Relaxed point defects in Al2BiP (I-42d)

Each is one defect in a periodic cell, named by the atoms that it adds and removes. Nearby atoms may have rearranged, and its site needn't be the most stable one. Unless it was free, the lattice is the bulk crystal's, which may come from another functional.

Cu in place of one Al atom (Al23Bi12CuP12, charge -2), relaxed in r2SCAN+rVV10:
48
Lattice="2.9507 -8.8521 -5.8252 2.9507 8.8521 -5.8252 8.8521 -2.9507 5.8252" pbc="T T T"
Bi 5.877 -2.919 -8.743
Al 4.457 -4.725 -7.278
Al 7.415 -1.176 -7.293
Al 4.467 1.236 -7.331
P 5.882 -5.929 -5.847
Bi 8.84 -2.964 -5.799
P 5.895 -0.005 -5.838
P 5.877 5.92 -5.827
Bi 3.056 -8.73 -5.685
Cu 4.981 -7.359 -4.368
Al 7.039 -4.481 -4.393
Al 13.008 -4.373 -4.437
Al 4.694 -1.471 -4.376
Al 10.63 -1.481 -4.374
Al 7.097 1.486 -4.4
Al 4.692 4.452 -4.369
Bi 3.061 -5.989 -3.04
P 5.876 -8.826 -2.911
Bi 8.826 -5.917 -2.906
P 5.877 -2.968 -2.926
P 11.801 -2.955 -2.909
Bi 2.938 -0.005 -2.888
Bi 8.839 -0.008 -2.92
P 5.906 2.957 -2.943
P 11.777 2.957 -2.911
Al 7.364 -7.728 -1.462
Al 4.333 -4.157 -1.501
Al 10.325 -4.154 -1.462
Al 7.343 -1.77 -1.457
Al 4.414 1.809 -1.458
Al 10.31 1.764 -1.454
Al 7.371 4.152 -1.466
Al 10.362 -10.08 -1.411
Al 1.385 -1.717 -1.394
Bi 5.896 -5.893 -0.055
P 8.868 -8.849 0.015
Bi 11.788 -5.923 0.004
P 8.841 -2.957 -0.009
Bi 5.869 -0.002 -0.002
Bi 11.8 -0.008 -0.011
P 8.831 2.946 -0.003
Al 7.637 -4.436 1.447
Al 10.061 -7.412 1.536
Al 10.035 -1.479 1.465
Al 4.085 -1.448 1.498
Al 7.644 1.469 1.457
Bi 5.902 -2.933 2.906
P 8.842 0.002 2.912

Cu in place of one Al atom (Al23Bi12CuP12, atomic moments summing to 1.3 μB), relaxed in r2SCAN+rVV10:
48
Lattice="2.9507 -8.8521 -5.8252 2.9507 8.8521 -5.8252 8.8521 -2.9507 5.8252" pbc="T T T"
Bi 5.887 -2.932 -8.757
Bi 5.942 2.839 -8.803
P 8.772 -0.023 -8.711
Al 4.436 -4.698 -7.304
Al 7.372 -1.227 -7.25
Al 4.438 1.131 -7.299
Bi 2.99 2.957 -5.863
P 5.833 -5.907 -5.832
Bi 8.853 -2.99 -5.802
P 5.887 -0.028 -5.802
P 11.784 0.022 -5.814
Bi 8.849 2.952 -5.815
Bi 3.001 -8.716 -5.738
Cu 4.978 -7.386 -4.365
Al 7.039 -4.472 -4.387
Al 12.995 -4.395 -4.412
Al 4.682 -1.49 -4.352
Al 10.611 -1.481 -4.369
Al 7.075 1.474 -4.366
Al 4.713 4.441 -4.365
Bi 8.818 -5.925 -2.918
P 5.892 -2.965 -2.925
P 11.779 -2.973 -2.918
Bi 2.938 0.023 -2.907
Bi 8.84 -0.006 -2.917
P 5.889 2.955 -2.917
Al 7.33 -7.695 -1.473
Al 4.422 -4.166 -1.479
Al 10.303 -4.164 -1.472
Al 7.351 -1.765 -1.457
Al 10.332 1.755 -1.474
Al 7.375 4.145 -1.471
Al 10.342 -9.965 -1.448
Al 1.478 -1.719 -1.407
Al 4.388 1.809 -1.443
Bi 11.793 -5.905 -0.011
P 8.846 -2.952 -0.022
P 2.957 -2.949 0.003
Bi 5.879 0.015 -0.012
P 8.861 2.949 -0.025
Al 7.685 -4.424 1.45
Al 10.046 -1.473 1.428
Al 7.652 1.495 1.435
Al 10.059 -7.382 1.478
Al 4.104 -1.428 1.475
P 8.872 -5.875 2.937
Bi 5.937 -2.93 2.931
P 8.861 0.022 2.876

Cu in place of one Al atom (Al23Bi12CuP12, charge +2), loosely relaxed in r2SCAN+rVV10:
48
Lattice="2.9507 -8.8521 -5.8252 2.9507 8.8521 -5.8252 8.8521 -2.9507 5.8252" pbc="T T T"
Bi 5.901 -2.954 -8.768
Bi 5.854 2.786 -8.766
P 8.735 -0.05 -8.7
Al 4.459 -4.722 -7.316
Al 4.416 1.007 -7.287
Al 7.34 -1.248 -7.235
Bi 3.062 2.971 -5.912
P 5.835 -5.919 -5.778
Bi 2.969 -2.978 -5.846
Bi 8.888 -3.023 -5.812
P 5.877 -0.058 -5.765
Bi 8.854 2.939 -5.786
Bi 2.965 -8.681 -5.732
Cu 4.927 -7.406 -4.364
Al 7.045 -4.454 -4.387
Al 12.991 -4.412 -4.439
Al 10.62 -1.472 -4.395
Al 7.071 1.461 -4.352
Al 4.749 4.42 -4.356
Al 4.674 -1.522 -4.321
Bi 8.847 -5.939 -2.942
P 5.901 -2.983 -2.914
P 11.766 -3.005 -2.948
Bi 2.939 0.044 -2.901
Bi 8.85 -0.019 -2.934
P 5.895 2.934 -2.893
Al 10.341 -9.899 -1.496
Al 7.304 -7.67 -1.503
Al 4.456 -4.2 -1.48
Al 10.307 -4.188 -1.488
Al 7.375 -1.782 -1.472
Al 10.356 1.736 -1.517
Al 7.404 4.137 -1.502
Al 1.507 -1.726 -1.411
Al 4.385 1.804 -1.419
P 8.899 2.932 -0.058
P 8.83 -8.813 -0.027
P 2.965 -2.964 0.001
P 8.873 -2.96 -0.048
Bi 5.902 -0.015 -0.013
Al 10.051 -7.376 1.437
Al 7.722 -4.422 1.429
Al 10.078 -1.49 1.381
Al 4.083 -1.413 1.448
Al 7.678 1.493 1.402
P 8.907 0.016 2.84
P 8.904 -5.866 2.927
Bi 5.991 -2.913 2.922

Cu in place of one Al atom (Al23Bi12CuP12, charge +4), relaxed in r2SCAN+rVV10:
48
Lattice="2.9507 -8.8521 -5.8252 2.9507 8.8521 -5.8252 8.8521 -2.9507 5.8252" pbc="T T T"
Bi 5.905 -2.96 -8.733
Bi 5.903 2.841 -8.73
P 8.761 -0.066 -8.649
Al 4.402 -4.724 -7.321
Al 4.43 1.025 -7.288
Al 7.348 -1.274 -7.201
Bi 3.083 2.964 -5.897
Bi 2.985 -8.651 -5.78
P 5.74 -5.947 -5.769
Bi 8.872 -3.093 -5.763
P 5.908 -0.049 -5.761
P 5.905 5.931 -5.765
Bi 8.847 2.941 -5.749
Al 6.942 -4.472 -4.352
Al 13.018 -4.406 -4.4
Al 10.606 -1.475 -4.392
Cu 4.94 -7.404 -4.259
Al 4.669 -1.5 -4.332
Al 7.043 1.464 -4.322
Al 4.75 4.421 -4.335
Bi 8.857 -5.896 -2.936
P 5.878 -2.971 -2.874
P 11.79 -3.001 -2.935
Bi 8.891 0.007 -2.913
Bi 2.941 0.062 -2.908
P 5.872 2.924 -2.866
Al 10.345 -9.869 -1.497
Al 7.303 -7.654 -1.48
Al 10.293 -4.136 -1.481
Al 7.364 -1.738 -1.469
Al 10.37 1.76 -1.476
Al 7.397 4.11 -1.489
Al 4.424 -4.125 -1.409
Al 1.536 -1.715 -1.412
Al 4.355 1.802 -1.396
P 8.831 -8.803 -0.005
Bi 11.798 -5.93 -0.006
P 8.866 -2.93 -0.038
Bi 5.893 0.012 -0.001
P 8.918 2.965 -0.047
Al 7.745 -4.405 1.447
Al 10.062 -1.47 1.385
Al 7.68 1.528 1.389
Al 10.019 -7.354 1.455
Al 4.106 -1.382 1.481
P 8.881 0.034 2.813
P 8.913 -5.861 2.959
Bi 5.983 -2.931 2.952

Cu in place of one Al atom (Al23Bi12CuP12, charge -1, atomic moments summing to 0.7 μB), relaxed in r2SCAN+rVV10:
48
Lattice="2.9507 -8.8521 -5.8252 2.9507 8.8521 -5.8252 8.8521 -2.9507 5.8252" pbc="T T T"
Bi 5.881 -2.923 -8.758
P 8.81 0.026 -8.689
Al 4.452 -4.72 -7.298
Al 7.399 -1.208 -7.27
Al 4.441 1.139 -7.307
Bi 2.982 2.954 -5.864
P 5.852 -5.908 -5.82
Bi 8.849 -2.978 -5.798
P 5.891 -0.03 -5.811
Bi 8.858 2.939 -5.827
Bi 3.04 -8.699 -5.676
Cu 4.991 -7.38 -4.35
Al 7.055 -4.475 -4.388
Al 13.004 -4.388 -4.448
Al 4.682 -1.487 -4.354
Al 10.626 -1.487 -4.377
Al 7.076 1.477 -4.374
Al 4.707 4.449 -4.367
Bi 3.008 -6.015 -2.978
Bi 8.822 -5.932 -2.909
P 5.893 -2.968 -2.923
P 11.787 -2.98 -2.922
Bi 2.932 0.011 -2.891
Bi 8.841 -0.014 -2.925
P 5.888 2.956 -2.924
Al 4.416 -4.17 -1.478
Al 10.309 -4.167 -1.47
Al 7.348 -1.764 -1.453
Al 10.318 1.756 -1.476
Al 7.373 4.153 -1.472
Al 10.369 -10.055 -1.434
Al 7.372 -7.72 -1.439
Al 1.415 -1.709 -1.392
Al 4.394 1.811 -1.437
P 8.873 -8.859 0.015
Bi 11.799 -5.916 -0.014
P 8.844 -2.958 -0.018
P 2.937 -2.947 -0.013
Bi 5.869 0.008 -0.006
P 8.841 2.942 -0.023
Al 10.047 -1.479 1.437
Al 7.651 1.477 1.446
Al 10.068 -7.4 1.487
Al 7.657 -4.42 1.458
Al 4.08 -1.428 1.482
P 8.858 -5.891 2.92
Bi 5.907 -2.921 2.911
P 8.857 0.007 2.885

Cu in place of one Al atom (Al23Bi12CuP12, charge +1, atomic moments summing to 0.7 μB), relaxed in r2SCAN+rVV10:
48
Lattice="2.9507 -8.8521 -5.8252 2.9507 8.8521 -5.8252 8.8521 -2.9507 5.8252" pbc="T T T"
Bi 5.885 -2.933 -8.753
Bi 5.874 2.822 -8.732
P 8.758 -0.01 -8.65
Al 4.438 -4.703 -7.308
Al 4.429 1.029 -7.274
Al 7.365 -1.252 -7.216
Bi 3.049 2.984 -5.897
P 5.799 -5.895 -5.787
Bi 8.866 -3.008 -5.783
P 5.879 -0.054 -5.753
P 11.794 0.015 -5.815
Bi 8.854 2.951 -5.768
P 5.905 5.91 -5.798
Bi 3.018 -8.649 -5.714
Al 7.039 -4.469 -4.364
Al 13.015 -4.399 -4.436
Al 10.622 -1.483 -4.369
Cu 4.993 -7.38 -4.311
Al 4.67 -1.514 -4.311
Al 7.067 1.47 -4.337
Al 4.736 4.44 -4.338
Bi 8.815 -5.942 -2.917
P 5.892 -2.972 -2.896
P 11.78 -2.995 -2.93
Bi 2.925 0.049 -2.89
Bi 8.847 -0.018 -2.918
P 5.883 2.951 -2.885
Al 10.356 -9.94 -1.474
Al 10.296 -4.181 -1.483
Al 10.341 1.751 -1.501
Al 7.385 4.148 -1.472
Al 7.336 -7.685 -1.441
Al 4.45 -4.177 -1.446
Al 7.354 -1.757 -1.448
Al 1.491 -1.718 -1.396
Al 4.373 1.815 -1.407
Bi 11.803 -5.902 -0.012
P 8.857 -2.948 -0.034
Bi 5.881 0.025 0
P 8.882 2.949 -0.043
Al 10.066 -1.475 1.397
Al 7.666 1.511 1.424
Al 10.061 -7.38 1.456
Al 7.703 -4.402 1.453
Al 4.092 -1.391 1.486
P 8.886 0.036 2.845
P 8.894 -5.859 2.935
Bi 5.945 -2.914 2.936

Cu in place of one Al atom (Al23Bi12CuP12, charge +3, atomic moments summing to 0.7 μB), relaxed in r2SCAN+rVV10:
48
Lattice="2.9507 -8.8521 -5.8252 2.9507 8.8521 -5.8252 8.8521 -2.9507 5.8252" pbc="T T T"
Bi 5.909 -2.954 -8.769
Bi 5.88 2.82 -8.763
P 8.757 -0.052 -8.687
Al 4.431 -4.72 -7.34
Al 4.424 1.02 -7.305
Al 7.348 -1.257 -7.232
Bi 3.074 2.97 -5.92
Bi 2.989 -8.662 -5.768
P 5.791 -5.934 -5.798
Bi 8.885 -3.059 -5.808
P 5.892 -0.049 -5.783
Bi 8.858 2.948 -5.786
Al 6.996 -4.47 -4.387
Al 13.009 -4.408 -4.438
Al 10.616 -1.475 -4.407
Al 7.065 1.461 -4.358
Al 4.754 4.417 -4.363
Cu 4.941 -7.396 -4.322
Al 4.681 -1.511 -4.343
Bi 8.856 -5.919 -2.954
P 11.783 -3.002 -2.959
P 5.897 -2.978 -2.915
Bi 2.941 0.049 -2.922
Bi 8.868 -0.009 -2.943
P 5.89 2.927 -2.897
Al 10.347 -9.888 -1.51
Al 7.311 -7.662 -1.501
Al 4.446 -4.163 -1.463
Al 10.305 -4.163 -1.499
Al 7.375 -1.765 -1.486
Al 10.364 1.742 -1.515
Al 7.405 4.12 -1.513
Al 1.522 -1.723 -1.426
Al 4.375 1.798 -1.429
P 8.871 -2.948 -0.059
P 8.914 2.947 -0.068
P 8.835 -8.81 -0.028
Bi 11.815 -5.929 -0.03
P 2.964 -2.943 0.013
Bi 5.903 -0.005 -0.023
Al 10.038 -7.364 1.431
Al 7.736 -4.413 1.426
Al 10.074 -1.483 1.366
Al 4.093 -1.395 1.447
Al 7.683 1.508 1.379
P 8.898 0.021 2.81
P 8.908 -5.863 2.929
Bi 5.986 -2.916 2.921
